Relaxed structures from a DFT study of the reaction H2(g) + Cl* → H* + HCl(g) (exchange with a surface group; the two bonds swap partners) at a surface Si atom on Cl-covered Si0.5Ge0.5(001)-2×1, strained to the lattice of Si (−2.0%)

They can include metastable forms and reference structures, such as a clean host or a free molecule. Learned potentials proposed many of the starting structures, and made any amorphous part.

A slab (Cl16Ge55H32Si57), relaxed in r2SCAN+rVV10 with the first 64 atoms held:
160
Lattice="15.3748 0 0 0 15.3748 0 0 0 30" pbc="T T F"
H 1.922 0.803 6.033
H 5.766 0.766 6
H 9.609 0.803 6.033
H 13.453 0.766 6
H 1.922 3.04 6.033
H 9.609 3.04 6.033
H 5.766 3.078 6
H 13.453 3.078 6
H 1.922 4.647 6.033
H 5.766 4.647 6.033
H 9.609 4.61 6
H 13.453 4.61 6
H 1.922 6.884 6.033
H 5.766 6.884 6.033
H 9.609 6.921 6
H 13.453 6.921 6
H 1.922 8.453 6
H 5.766 8.453 6
H 9.609 8.453 6
H 13.453 8.491 6.033
H 13.453 10.728 6.033
H 1.922 10.765 6
H 5.766 10.765 6
H 9.609 10.765 6
H 1.922 12.335 6.033
H 5.766 12.335 6.033
H 9.609 12.297 6
H 13.453 12.335 6.033
H 1.922 14.571 6.033
H 5.766 14.571 6.033
H 9.609 14.609 6
H 13.453 14.571 6.033
Si 1.922 1.922 7.018
Ge 5.766 1.922 7.018
Si 9.609 1.922 7.018
Ge 13.453 1.922 7.018
Si 1.922 5.766 7.018
Si 5.766 5.766 7.018
Ge 9.609 5.766 7.018
Ge 13.453 5.766 7.018
Ge 1.922 9.609 7.018
Ge 5.766 9.609 7.018
Ge 9.609 9.609 7.018
Si 13.453 9.609 7.018
Si 1.922 13.453 7.018
Si 5.766 13.453 7.018
Ge 9.609 13.453 7.018
Si 13.453 13.453 7.018
Si 0 1.922 8.424
Ge 3.844 1.922 8.424
Si 7.687 1.922 8.424
Ge 11.531 1.922 8.424
Ge 0 5.766 8.424
Si 3.844 5.766 8.424
Ge 7.687 5.766 8.424
Ge 11.531 5.766 8.424
Ge 0 9.609 8.424
Si 3.844 9.609 8.424
Si 7.687 9.609 8.424
Si 11.531 9.609 8.424
Ge 0 13.453 8.424
Ge 3.844 13.453 8.424
Si 7.687 13.453 8.424
Si 11.531 13.453 8.424
Si 7.691 0.002 9.783
Si 15.344 0.029 9.813
Ge 7.661 3.818 9.832
Si 11.577 3.842 9.828
Ge 15.319 3.814 9.842
Si 3.862 3.869 9.786
Ge 3.84 7.691 9.814
Ge 7.688 7.715 9.842
Ge 11.548 7.719 9.844
Si 15.371 7.689 9.818
Ge 3.849 11.499 9.839
Si 7.696 11.528 9.782
Si 11.536 11.53 9.78
Si 15.362 11.528 9.824
Ge 3.837 0 9.869
Ge 11.559 15.344 9.86
Si 1.891 7.716 11.148
Si 9.614 11.533 11.117
Si 1.867 0.023 11.166
Ge 1.95 3.822 11.16
Ge 9.642 3.813 11.176
Si 9.617 7.726 11.192
Si 1.89 11.505 11.156
Si 9.577 15.362 11.16
Si 13.491 0.003 11.285
Ge 5.721 3.848 11.292
Si 13.421 3.817 11.292
Ge 5.758 7.701 11.314
Ge 13.498 7.707 11.298
Ge 5.812 11.517 11.281
Ge 13.443 11.536 11.261
Ge 5.809 15.37 11.285
Si 1.926 1.901 12.533
Si 9.601 1.877 12.523
Ge 1.912 5.8 12.525
Ge 9.624 5.793 12.545
Si 1.907 9.607 12.502
Si 9.608 9.642 12.497
Ge 1.901 13.448 12.506
Si 9.591 13.438 12.474
Si 13.445 1.91 12.674
Ge 13.485 5.737 12.745
Si 13.488 9.624 12.723
Si 13.485 13.474 12.682
Ge 5.732 1.92 12.768
Ge 5.765 5.771 12.776
Ge 5.773 9.615 12.804
Ge 5.79 13.442 12.77
Si 3.716 1.908 14.038
Ge 11.468 1.94 14.012
Ge 0.046 1.966 14.012
Si 0.088 9.605 13.993
Si 3.705 9.588 14.018
Si 7.828 9.624 14.035
Ge 11.475 9.571 14.004
Si 0.042 13.406 14.012
Si 3.751 13.44 14.022
Si 7.824 13.428 14.023
Ge 11.472 13.459 13.961
Ge 7.78 1.884 14.07
Si 0.097 5.78 14.059
Ge 3.751 5.818 14.11
Ge 7.779 5.811 14.12
Ge 11.48 5.778 14.113
Si 0.621 11.51 15.249
Ge 3.084 3.823 15.31
Si 10.896 3.834 15.325
Si 0.641 3.878 15.303
Si 0.669 7.712 15.257
Si 3.08 7.745 15.313
Si 10.831 7.706 15.324
Si 8.427 7.756 15.318
Ge 3.073 11.524 15.253
Si 8.372 11.531 15.271
Ge 10.817 11.527 15.269
Ge 0.639 15.341 15.277
Si 8.366 15.313 15.3
Ge 3.138 15.351 15.293
Ge 10.807 15.368 15.291
Ge 8.455 3.833 15.355
Cl 11.628 3.773 17.236
Cl 15.295 3.856 17.219
Cl 15.287 7.732 17.168
Cl 3.765 7.785 17.244
Cl 7.693 7.795 17.234
Cl 7.624 11.542 17.178
Cl 15.274 11.501 17.164
Cl 7.637 15.29 17.21
Cl 3.838 3.791 17.331
Cl 11.533 7.767 17.25
Cl 3.815 11.523 17.281
Cl 11.563 11.561 17.292
Cl 11.557 15.335 17.31
Cl 3.882 15.351 17.312
Cl 15.268 15.355 17.296
Cl 7.729 3.807 17.387

A slab (Cl16Ge55H34Si57), relaxed in r2SCAN+rVV10 with the first 64 atoms held:
162
Lattice="15.3748 0 0 0 15.3748 0 0 0 30" pbc="T T F"
H 1.922 0.803 6.033
H 5.766 0.766 6
H 9.609 0.803 6.033
H 13.453 0.766 6
H 1.922 3.04 6.033
H 9.609 3.04 6.033
H 5.766 3.078 6
H 13.453 3.078 6
H 1.922 4.647 6.033
H 5.766 4.647 6.033
H 9.609 4.61 6
H 13.453 4.61 6
H 1.922 6.884 6.033
H 5.766 6.884 6.033
H 9.609 6.921 6
H 13.453 6.921 6
H 1.922 8.453 6
H 5.766 8.453 6
H 9.609 8.453 6
H 13.453 8.491 6.033
H 13.453 10.728 6.033
H 1.922 10.765 6
H 5.766 10.765 6
H 9.609 10.765 6
H 1.922 12.335 6.033
H 5.766 12.335 6.033
H 9.609 12.297 6
H 13.453 12.335 6.033
H 1.922 14.571 6.033
H 5.766 14.571 6.033
H 9.609 14.609 6
H 13.453 14.571 6.033
Si 1.922 1.922 7.018
Ge 5.766 1.922 7.018
Si 9.609 1.922 7.018
Ge 13.453 1.922 7.018
Si 1.922 5.766 7.018
Si 5.766 5.766 7.018
Ge 9.609 5.766 7.018
Ge 13.453 5.766 7.018
Ge 1.922 9.609 7.018
Ge 5.766 9.609 7.018
Ge 9.609 9.609 7.018
Si 13.453 9.609 7.018
Si 1.922 13.453 7.018
Si 5.766 13.453 7.018
Ge 9.609 13.453 7.018
Si 13.453 13.453 7.018
Si 0 1.922 8.424
Ge 3.844 1.922 8.424
Si 7.687 1.922 8.424
Ge 11.531 1.922 8.424
Ge 0 5.766 8.424
Si 3.844 5.766 8.424
Ge 7.687 5.766 8.424
Ge 11.531 5.766 8.424
Ge 0 9.609 8.424
Si 3.844 9.609 8.424
Si 7.687 9.609 8.424
Si 11.531 9.609 8.424
Ge 0 13.453 8.424
Ge 3.844 13.453 8.424
Si 7.687 13.453 8.424
Si 11.531 13.453 8.424
Si 7.691 0.002 9.783
Si 15.344 0.029 9.813
Ge 7.661 3.818 9.832
Si 11.577 3.843 9.828
Ge 15.319 3.814 9.842
Si 3.862 3.869 9.786
Ge 3.84 7.691 9.814
Ge 7.688 7.715 9.842
Ge 11.548 7.719 9.844
Si 15.371 7.69 9.818
Ge 3.85 11.499 9.839
Si 7.696 11.528 9.782
Si 11.536 11.531 9.78
Si 15.363 11.528 9.824
Ge 3.837 0 9.869
Ge 11.559 15.344 9.86
Si 1.891 7.716 11.147
Si 9.614 11.533 11.117
Si 1.867 0.023 11.165
Ge 1.95 3.822 11.16
Ge 9.642 3.813 11.176
Si 9.617 7.726 11.192
Si 1.89 11.505 11.156
Si 9.578 15.361 11.16
Si 13.491 0.003 11.285
Ge 5.721 3.848 11.292
Si 13.42 3.817 11.292
Ge 5.758 7.701 11.314
Ge 13.498 7.707 11.298
Ge 5.812 11.517 11.281
Ge 13.443 11.536 11.261
Ge 5.808 15.37 11.285
Si 1.927 1.901 12.532
Si 9.601 1.877 12.523
Ge 1.912 5.8 12.525
Ge 9.624 5.793 12.545
Si 1.907 9.607 12.502
Si 9.608 9.641 12.497
Ge 1.901 13.448 12.506
Si 9.591 13.438 12.473
Si 13.444 1.91 12.673
Ge 13.485 5.737 12.744
Si 13.488 9.624 12.722
Si 13.485 13.474 12.682
Ge 5.731 1.92 12.768
Ge 5.765 5.771 12.776
Ge 5.772 9.615 12.804
Ge 5.79 13.442 12.769
Si 3.716 1.908 14.038
Ge 11.468 1.94 14.012
Ge 0.045 1.966 14.011
Si 0.087 9.605 13.992
Si 3.705 9.588 14.018
Si 7.828 9.623 14.034
Ge 11.475 9.571 14.004
Si 0.042 13.406 14.011
Si 3.751 13.44 14.023
Si 7.824 13.427 14.022
Ge 11.472 13.459 13.961
Ge 7.78 1.883 14.069
Si 0.097 5.78 14.058
Ge 3.751 5.818 14.11
Ge 7.779 5.811 14.12
Ge 11.48 5.777 14.113
Si 0.62 11.51 15.248
Ge 3.083 3.823 15.309
Si 10.895 3.834 15.325
Si 0.64 3.878 15.302
Si 0.668 7.712 15.256
Si 3.079 7.744 15.312
Si 10.831 7.706 15.324
Si 8.427 7.756 15.317
Ge 3.072 11.524 15.253
Si 8.371 11.531 15.27
Ge 10.816 11.527 15.269
Ge 0.639 15.341 15.276
Si 8.365 15.312 15.3
Ge 3.138 15.351 15.294
Ge 10.807 15.368 15.291
Ge 8.455 3.833 15.354
Cl 11.626 3.774 17.236
Cl 15.293 3.856 17.218
Cl 15.288 7.734 17.168
Cl 3.763 7.786 17.245
Cl 7.692 7.795 17.234
Cl 11.533 7.767 17.25
Cl 7.621 11.542 17.177
Cl 15.271 11.501 17.162
Cl 7.635 15.288 17.209
Cl 3.836 3.791 17.33
Cl 3.812 11.52 17.282
Cl 11.559 11.562 17.293
Cl 11.556 15.335 17.31
Cl 3.882 15.354 17.313
Cl 15.266 15.355 17.296
Cl 7.728 3.806 17.385
H 5.926 5.866 22.72
H 5.308 6.274 22.747

A slab (Cl16Ge55H34Si57), relaxed in r2SCAN+rVV10 with the first 64 atoms held:
162
Lattice="15.3748 0 0 0 15.3748 0 0 0 30" pbc="T T F"
H 1.922 0.803 6.033
H 5.766 0.766 6
H 9.609 0.803 6.033
H 13.453 0.766 6
H 1.922 3.04 6.033
H 9.609 3.04 6.033
H 5.766 3.078 6
H 13.453 3.078 6
H 1.922 4.647 6.033
H 5.766 4.647 6.033
H 9.609 4.61 6
H 13.453 4.61 6
H 1.922 6.884 6.033
H 5.766 6.884 6.033
H 9.609 6.921 6
H 13.453 6.921 6
H 1.922 8.453 6
H 5.766 8.453 6
H 9.609 8.453 6
H 13.453 8.491 6.033
H 13.453 10.728 6.033
H 1.922 10.765 6
H 5.766 10.765 6
H 9.609 10.765 6
H 1.922 12.335 6.033
H 5.766 12.335 6.033
H 9.609 12.297 6
H 13.453 12.335 6.033
H 1.922 14.571 6.033
H 5.766 14.571 6.033
H 9.609 14.609 6
H 13.453 14.571 6.033
Si 1.922 1.922 7.018
Ge 5.766 1.922 7.018
Si 9.609 1.922 7.018
Ge 13.453 1.922 7.018
Si 1.922 5.766 7.018
Si 5.766 5.766 7.018
Ge 9.609 5.766 7.018
Ge 13.453 5.766 7.018
Ge 1.922 9.609 7.018
Ge 5.766 9.609 7.018
Ge 9.609 9.609 7.018
Si 13.453 9.609 7.018
Si 1.922 13.453 7.018
Si 5.766 13.453 7.018
Ge 9.609 13.453 7.018
Si 13.453 13.453 7.018
Si 0 1.922 8.424
Ge 3.844 1.922 8.424
Si 7.687 1.922 8.424
Ge 11.531 1.922 8.424
Ge 0 5.766 8.424
Si 3.844 5.766 8.424
Ge 7.687 5.766 8.424
Ge 11.531 5.766 8.424
Ge 0 9.609 8.424
Si 3.844 9.609 8.424
Si 7.687 9.609 8.424
Si 11.531 9.609 8.424
Ge 0 13.453 8.424
Ge 3.844 13.453 8.424
Si 7.687 13.453 8.424
Si 11.531 13.453 8.424
Si 7.691 0.002 9.783
Si 15.344 0.029 9.813
Ge 7.661 3.818 9.833
Si 11.578 3.842 9.828
Ge 15.319 3.814 9.842
Si 3.863 3.869 9.786
Ge 3.84 7.691 9.815
Ge 7.688 7.715 9.842
Ge 11.548 7.719 9.844
Si 15.371 7.689 9.818
Ge 3.849 11.499 9.839
Si 7.695 11.528 9.781
Si 11.536 11.53 9.78
Si 15.362 11.528 9.823
Ge 3.837 0 9.87
Ge 11.559 15.344 9.86
Si 1.891 7.715 11.148
Si 9.613 11.533 11.117
Si 1.867 0.022 11.167
Ge 1.95 3.821 11.16
Ge 9.643 3.813 11.176
Si 9.616 7.725 11.192
Si 1.889 11.505 11.156
Si 9.577 15.361 11.16
Si 13.492 0.003 11.285
Ge 5.721 3.848 11.293
Si 13.421 3.816 11.292
Ge 5.758 7.701 11.315
Ge 13.498 7.706 11.298
Ge 5.812 11.517 11.281
Ge 13.443 11.535 11.261
Ge 5.809 15.37 11.285
Si 1.926 1.901 12.534
Si 9.602 1.877 12.523
Ge 1.912 5.798 12.525
Ge 9.624 5.792 12.545
Si 1.906 9.607 12.502
Si 9.607 9.642 12.497
Ge 1.9 13.447 12.507
Si 9.59 13.438 12.474
Si 13.444 1.91 12.674
Ge 13.485 5.736 12.745
Si 13.489 9.625 12.722
Si 13.485 13.474 12.682
Ge 5.732 1.92 12.769
Ge 5.766 5.771 12.778
Ge 5.773 9.614 12.805
Ge 5.79 13.442 12.77
Si 3.716 1.908 14.039
Ge 11.468 1.939 14.013
Ge 0.045 1.967 14.013
Si 0.088 9.606 13.994
Si 3.705 9.588 14.017
Si 7.829 9.624 14.036
Ge 11.476 9.572 14.001
Si 0.041 13.405 14.013
Si 3.751 13.44 14.022
Si 7.824 13.427 14.024
Ge 11.472 13.458 13.96
Ge 7.78 1.882 14.069
Si 0.098 5.78 14.06
Ge 3.751 5.818 14.111
Ge 7.78 5.812 14.122
Ge 11.48 5.777 14.113
Ge 3.084 3.823 15.311
Si 10.897 3.834 15.327
Si 0.641 3.878 15.305
Si 0.669 7.712 15.257
Si 3.08 7.745 15.313
Si 10.834 7.707 15.323
Si 8.43 7.756 15.32
Si 0.624 11.51 15.251
Ge 3.074 11.523 15.252
Si 8.374 11.531 15.273
Ge 10.819 11.527 15.267
Ge 0.638 15.341 15.277
Si 8.366 15.313 15.3
Ge 3.138 15.35 15.294
Ge 10.807 15.367 15.291
Ge 8.456 3.832 15.354
Cl 11.631 3.773 17.236
Cl 15.296 3.857 17.221
Cl 15.289 7.732 17.169
Cl 3.766 7.785 17.245
Cl 7.697 7.795 17.236
Cl 11.546 7.775 17.245
Cl 7.629 11.541 17.181
Cl 15.282 11.5 17.167
Cl 7.637 15.29 17.211
Cl 3.837 3.79 17.332
Cl 3.82 11.522 17.279
Cl 11.572 11.562 17.288
Cl 3.882 15.35 17.313
Cl 11.556 15.334 17.31
Cl 15.267 15.354 17.297
Cl 7.714 3.797 17.381
H 9.402 5.592 19.414
H 9.975 5.979 19.686

A slab (Cl15Ge55H33Si57), relaxed in r2SCAN+rVV10 with the first 64 atoms held:
160
Lattice="15.3748 0 0 0 15.3748 0 0 0 30" pbc="T T F"
H 1.922 0.803 6.033
H 5.766 0.766 6
H 9.609 0.803 6.033
H 13.453 0.766 6
H 1.922 3.04 6.033
H 9.609 3.04 6.033
H 5.766 3.078 6
H 13.453 3.078 6
H 1.922 4.647 6.033
H 5.766 4.647 6.033
H 9.609 4.61 6
H 13.453 4.61 6
H 1.922 6.884 6.033
H 5.766 6.884 6.033
H 9.609 6.921 6
H 13.453 6.921 6
H 1.922 8.453 6
H 5.766 8.453 6
H 9.609 8.453 6
H 13.453 8.491 6.033
H 13.453 10.728 6.033
H 1.922 10.765 6
H 5.766 10.765 6
H 9.609 10.765 6
H 1.922 12.335 6.033
H 5.766 12.335 6.033
H 9.609 12.297 6
H 13.453 12.335 6.033
H 1.922 14.571 6.033
H 5.766 14.571 6.033
H 9.609 14.609 6
H 13.453 14.571 6.033
Si 1.922 1.922 7.018
Ge 5.766 1.922 7.018
Si 9.609 1.922 7.018
Ge 13.453 1.922 7.018
Si 1.922 5.766 7.018
Si 5.766 5.766 7.018
Ge 9.609 5.766 7.018
Ge 13.453 5.766 7.018
Ge 1.922 9.609 7.018
Ge 5.766 9.609 7.018
Ge 9.609 9.609 7.018
Si 13.453 9.609 7.018
Si 1.922 13.453 7.018
Si 5.766 13.453 7.018
Ge 9.609 13.453 7.018
Si 13.453 13.453 7.018
Si 0 1.922 8.424
Ge 3.844 1.922 8.424
Si 7.687 1.922 8.424
Ge 11.531 1.922 8.424
Ge 0 5.766 8.424
Si 3.844 5.766 8.424
Ge 7.687 5.766 8.424
Ge 11.531 5.766 8.424
Ge 0 9.609 8.424
Si 3.844 9.609 8.424
Si 7.687 9.609 8.424
Si 11.531 9.609 8.424
Ge 0 13.453 8.424
Ge 3.844 13.453 8.424
Si 7.687 13.453 8.424
Si 11.531 13.453 8.424
Si 7.691 0.002 9.783
Si 15.343 0.029 9.812
Ge 7.662 3.817 9.832
Si 11.577 3.842 9.829
Ge 15.318 3.814 9.842
Si 3.863 3.87 9.788
Ge 3.84 7.691 9.814
Ge 7.689 7.715 9.841
Ge 11.55 7.719 9.843
Si 15.371 7.689 9.818
Ge 3.85 11.499 9.839
Si 7.696 11.528 9.781
Si 11.537 11.531 9.78
Si 15.362 11.528 9.824
Ge 3.837 0 9.87
Ge 11.556 15.344 9.861
Si 1.89 7.716 11.147
Si 9.614 11.534 11.115
Si 1.866 0.023 11.165
Ge 1.949 3.822 11.159
Ge 9.642 3.812 11.176
Si 9.619 7.723 11.189
Si 1.89 11.505 11.155
Si 9.575 15.36 11.164
Si 13.49 0.003 11.284
Ge 5.724 3.85 11.294
Si 13.42 3.819 11.294
Ge 5.758 7.701 11.313
Ge 13.499 7.707 11.297
Ge 5.815 11.517 11.281
Ge 13.444 11.534 11.263
Ge 5.809 15.371 11.286
Si 1.925 1.901 12.532
Si 9.598 1.877 12.526
Ge 1.909 5.799 12.524
Ge 9.62 5.791 12.543
Si 1.906 9.608 12.501
Si 9.61 9.641 12.489
Ge 1.899 13.448 12.506
Si 9.587 13.436 12.477
Si 13.444 1.911 12.673
Ge 13.482 5.741 12.749
Si 13.488 9.622 12.725
Si 13.484 13.475 12.682
Ge 5.732 1.921 12.769
Ge 5.771 5.774 12.778
Ge 5.778 9.615 12.802
Ge 5.791 13.442 12.77
Si 3.715 1.908 14.037
Ge 11.467 1.94 14.012
Ge 0.045 1.967 14.012
Si 0.089 9.604 13.995
Si 3.709 9.59 14.012
Si 7.837 9.613 14.027
Ge 11.472 9.568 14.001
Si 0.041 13.406 14.012
Si 3.75 13.44 14.021
Si 7.82 13.425 14.031
Ge 11.471 13.46 13.96
Ge 7.777 1.884 14.077
Si 0.097 5.783 14.062
Ge 3.751 5.816 14.103
Ge 7.785 5.824 14.126
Ge 11.473 5.783 14.114
Si 0.622 11.511 15.249
Ge 3.083 3.824 15.307
Si 10.895 3.836 15.322
Si 0.64 3.878 15.303
Si 0.678 7.713 15.261
Si 3.089 7.745 15.304
Si 10.816 7.709 15.328
Si 8.419 7.765 15.343
Ge 3.073 11.523 15.25
Si 8.374 11.518 15.263
Ge 10.818 11.526 15.264
Ge 0.639 15.342 15.276
Si 8.367 15.311 15.304
Ge 3.138 15.351 15.292
Ge 10.808 15.368 15.291
Ge 8.455 3.84 15.351
H 7.88 7.816 16.727
Cl 11.628 3.774 17.233
Cl 15.296 3.856 17.22
Cl 15.309 7.734 17.178
Cl 3.807 7.785 17.227
Cl 11.563 7.768 17.242
Cl 7.632 11.462 17.176
Cl 15.278 11.501 17.165
Cl 7.643 15.278 17.217
Cl 3.841 3.792 17.328
Cl 3.817 11.523 17.279
Cl 11.562 11.559 17.289
Cl 11.561 15.334 17.309
Cl 3.885 15.352 17.31
Cl 15.27 15.355 17.297
Cl 7.735 3.856 17.389
